Relaxed crystal structures

MgNiMnO4 (Pmma), relaxed in r2SCAN+U:
{"group": "Pmma", "cell": {"a": 8.339, "b": 2.904, "c": 5.917}, "sites": [["Ni", "2a", 0, 0, 0], ["Mg", "2c", 0, 0, 0.5], ["Mn", "2f", 0.25, 0.5, 0.2463], ["O", "2e", 0.25, 0, 0.0345], ["O", "2e", 0.25, 0, 0.4582], ["O", "4j", 0.0226, 0.5, 0.2507]]}

Mg4Ni2TcO8 (Pmmn), relaxed in r2SCAN+U:
{"group": "Pmmn", "origin": 2, "cell": {"a": 8.448, "b": 5.991, "c": 5.962}, "sites": [["Ni", "4c", 0, 0, 0], ["Mg", "4d", 0, 0, 0.5], ["Tc", "2a", 0.25, 0.25, 0.2482], ["Mg", "2b", 0.25, 0.75, 0.2419], ["Mg", "2a", 0.25, 0.25, 0.7513], ["O", "4e", 0.25, 0.0123, 0.0097], ["O", "4e", 0.25, 0.0131, 0.4852], ["O", "4f", 0.0121, 0.25, 0.2501], ["O", "4f", -0.0001, 0.25, 0.7484]]}

Mg4Ni2MnO8 (Pmmn), relaxed in r2SCAN+U:
{"group": "Pmmn", "origin": 2, "cell": {"a": 8.361, "b": 5.924, "c": 5.898}, "sites": [["Ni", "4c", 0, 0, 0], ["Mg", "4d", 0, 0, 0.5], ["Mn", "2a", 0.25, 0.25, 0.2504], ["Mg", "2b", 0.25, 0.75, 0.2433], ["Mg", "2a", 0.25, 0.25, 0.7523], ["O", "4e", 0.25, 0.0221, 0.0207], ["O", "4e", 0.25, 0.0216, 0.4779], ["O", "4f", 0.0215, 0.25, 0.2504], ["O", "4f", -0.0002, 0.25, 0.7473]]}

Mg4Ni2RuO8 (Pmmn), relaxed in r2SCAN+U:
{"group": "Pmmn", "origin": 2, "cell": {"a": 8.454, "b": 5.976, "c": 5.931}, "sites": [["Ni", "4c", 0, 0, 0], ["Mg", "4d", 0, 0, 0.5], ["Ru", "2a", 0.25, 0.25, 0.2513], ["Mg", "2b", 0.25, 0.75, 0.243], ["Mg", "2a", 0.25, 0.25, 0.7532], ["O", "4e", 0.25, 0.0137, 0.0143], ["O", "4e", 0.25, 0.0121, 0.4845], ["O", "4f", 0.0114, 0.25, 0.2494], ["O", "4f", 0.0008, 0.25, 0.7479]]}

Mg6Ni4Mn5O20 (C2), relaxed in r2SCAN+U:
{"group": "C2", "cell": {"a": 8.301, "b": 8.341, "c": 10.528, "beta": 99.83}, "sites": [["Mn", "2a", 0, 0, 0], ["Mn", "4c", 0.7996, 0, 0.2001], ["Mn", "4c", 0.5999, 0.0003, 0.4002], ["Ni", "4c", 0.0502, 0.7506, 0.2014], ["Ni", "4c", 0.6501, 0.75, 0.5997], ["Mg", "4c", 0.8494, 0.7502, 0.3995], ["Mg", "4c", 0.4524, 0.7507, 0.8001], ["Mg", "4c", 0.2469, 0.7482, -0.0009], ["O", "4c", 0.0262, 0.0003, 0.1846], ["O", "4c", 0.8264, -0.0001, 0.3845], ["O", "4c", 0.6268, 0.0006, 0.5844], ["O", "4c", 0.4272, 0.0002, 0.7842], ["O", "4c", 0.2268, -0.0006, 0.9843], ["O", "2a", 0, 0.2274, 0], ["O", "2a", 0, 0.7728, 0], ["O", "4c", 0.7993, 0.2274, 0.2], ["O", "4c", 0.7987, 0.7725, 0.2003], ["O", "4c", 0.5998, 0.2278, 0.4006], ["O", "4c", 0.5997, 0.7729, 0.3998]]}

MgNiMnO4 (C2/c), relaxed in r2SCAN+U:
{"group": "C2/c", "cell": {"a": 8.297, "b": 8.334, "c": 8.301, "beta": 91.42}, "sites": [["Mn", "8f", 0.8753, 0.7506, 0.1247], ["Ni", "8f", 0.1243, 0.0011, 0.125], ["Mg", "8f", 0.6274, 0.0016, 0.1252], ["O", "8f", 0.8753, 0.9783, 0.1257], ["O", "8f", 0.8763, 0.5231, 0.1247], ["O", "8f", 0.8554, 0.7492, 0.8943], ["O", "8f", 0.1059, 0.7514, 0.1446]]}

MgNi2Mn3O8 (Imm2), relaxed in r2SCAN+U:
{"group": "Imm2", "cell": {"a": 5.851, "b": 5.878, "c": 8.488}, "sites": [["Mn", "2a", 0, 0, 0.125], ["Mg", "2b", 0, 0.5, 0.8979], ["Ni", "4d", 0, 0.2493, 0.511], ["Mn", "4c", 0.2493, 0, 0.7601], ["O", "4d", 0, 0.2822, 0.264], ["O", "4c", 0.2669, 0, 0.983], ["O", "4d", 0, 0.2202, 0.7599], ["O", "4c", 0.2633, 0.5, 0.038]]}

MgNi3Mn2O8 (Imm2), relaxed in r2SCAN+U:
{"group": "Imm2", "cell": {"a": 5.813, "b": 5.908, "c": 8.325}, "sites": [["Ni", "2a", 0, 0, 0.124], ["Mg", "2b", 0, 0.5, 0.8934], ["Ni", "4d", 0, 0.2498, 0.5078], ["Mn", "4c", 0.2486, 0, 0.7568], ["O", "4d", 0, 0.2841, 0.2562], ["O", "4c", 0.2632, 0, 0.984], ["O", "4d", 0, 0.2182, 0.7577], ["O", "4c", 0.2661, 0.5, 0.0319]]}

CuMg2NiO4 (Imma), relaxed in r2SCAN+U:
{"group": "Imma", "cell": {"a": 5.813, "b": 5.812, "c": 8.89}, "sites": [["Cu", "4b", 0, 0, 0.5], ["Ni", "4d", 0.25, 0.25, 0.75], ["Mg", "4a", 0, 0, 0], ["Mg", "4c", 0.25, 0.25, 0.25], ["O", "8h", 0, 0.002, 0.229], ["O", "8i", 0.2622, 0.25, 1.0011]]}

MgNi2Mn3O8 (P2/m), relaxed in r2SCAN+U:
{"group": "P2/m", "cell": {"a": 5.232, "b": 5.812, "c": 5.13, "beta": 108.54}, "sites": [["Mn", "2i", 0, 0.2482, 0], ["Ni", "1d", 0.5, 0, 0], ["Ni", "1c", 0, 0, 0.5], ["Mn", "1e", 0.5, 0.5, 0], ["Mg", "1f", 0, 0.5, 0.5], ["O", "2m", 0.2094, 0, 0.2075], ["O", "2n", 0.2, 0.5, 0.2128], ["O", "4o", 0.2218, 0.245, 0.7697]]}

MgNiMnO4 (Cmmm), relaxed in r2SCAN+U:
{"group": "Cmmm", "cell": {"a": 5.956, "b": 8.333, "c": 5.783}, "sites": [["Ni", "4e", 0.25, 0.25, 0], ["Mg", "4f", 0.25, 0.25, 0.5], ["Mn", "4k", 0, 0, 0.2496], ["O", "4g", 0.2112, 0, 0], ["O", "4h", 0.2109, 0, 0.5], ["O", "8n", 0, 0.2276, 0.2503]]}

Mg4Ni3Mn5O16 (P2/m), relaxed in r2SCAN+U:
{"group": "P2/m", "cell": {"a": 5.186, "b": 5.814, "c": 10.229, "beta": 108.9}, "sites": [["Mn", "2i", 0, 0.2512, 0], ["Mn", "2k", 0, 0.2499, 0.5], ["Mn", "1d", 0.5, 0, 0], ["Ni", "1g", 0.5, 0, 0.5], ["Ni", "2m", 0.0009, 0, 0.2513], ["Mg", "1e", 0.5, 0.5, 0], ["Mg", "1h", 0.5, 0.5, 0.5], ["Mg", "2n", 0.0049, 0.5, 0.251], ["O", "2m", 0.2021, 0, 0.1077], ["O", "2m", 0.2089, 0, 0.6054], ["O", "2n", 0.2117, 0.5, 0.1047], ["O", "2n", 0.2079, 0.5, 0.6053], ["O", "4o", 0.2214, 0.256, 0.8845], ["O", "4o", 0.2288, 0.2504, 0.3876]]}

CuMg2NiO4 (Imma), relaxed in HSE06:
{"group": "Imma", "cell": {"a": 5.815, "b": 5.806, "c": 8.866}, "sites": [["Cu", "4b", 0, 0, 0.5], ["Ni", "4d", 0.25, 0.25, 0.75], ["Mg", "4a", 0, 0, 0], ["Mg", "4c", 0.25, 0.25, 0.25], ["O", "8h", 0, 0.0015, 0.2302], ["O", "8i", 0.2621, 0.25, 0.0009]]}
